Relaxed structures: BiTeCl on BiClTe

In the stack, the two sheets are strained by up to about 3% to share a cell.

The stack (14 Bi, 14 Cl and 14 Te atoms), relaxed in r2SCAN+rVV10:
42
Lattice="11.2388 0 0 5.6194 9.7331 0 0 0 24.2369" pbc="T T F"
Cl 4.816 0.926 6.997
Cl 12.037 2.316 6.997
Cl 8.027 3.71 6.996
Cl 4.015 5.096 6.996
Cl 11.24 6.491 6.992
Cl 7.226 7.881 6.998
Cl 14.452 9.268 6.997
Bi 0.001 -0.001 8.63
Bi 7.228 1.387 8.615
Bi 3.206 2.781 8.62
Bi 10.439 4.172 8.627
Bi 6.422 5.567 8.621
Bi 13.647 6.952 8.628
Bi 9.631 8.34 8.627
Te 2.413 0.455 10.397
Te 9.637 1.867 10.389
Te 5.613 3.24 10.361
Te 12.841 4.631 10.401
Te 8.826 6.029 10.397
Te 4.811 7.416 10.401
Te 12.053 8.805 10.388
Cl 1.912 2.035 13.839
Cl 9.956 4.793 13.84
Cl 13.959 6.201 13.834
Cl 6.743 7.587 13.832
Cl 9.132 0.616 13.851
Cl 5.939 3.42 13.888
Cl 10.725 8.982 13.852
Bi 0.309 0.169 15.47
Bi 4.321 1.558 15.478
Bi 8.339 2.952 15.478
Bi 12.35 4.341 15.466
Bi 5.126 5.734 15.474
Bi 9.141 7.124 15.468
Bi 13.157 8.511 15.471
Te 6.732 1.096 17.238
Te 10.75 2.486 17.238
Te 3.522 3.88 17.238
Te 7.535 5.268 17.237
Te 11.547 6.658 17.237
Te 15.562 8.052 17.238
Te 8.336 9.437 17.237
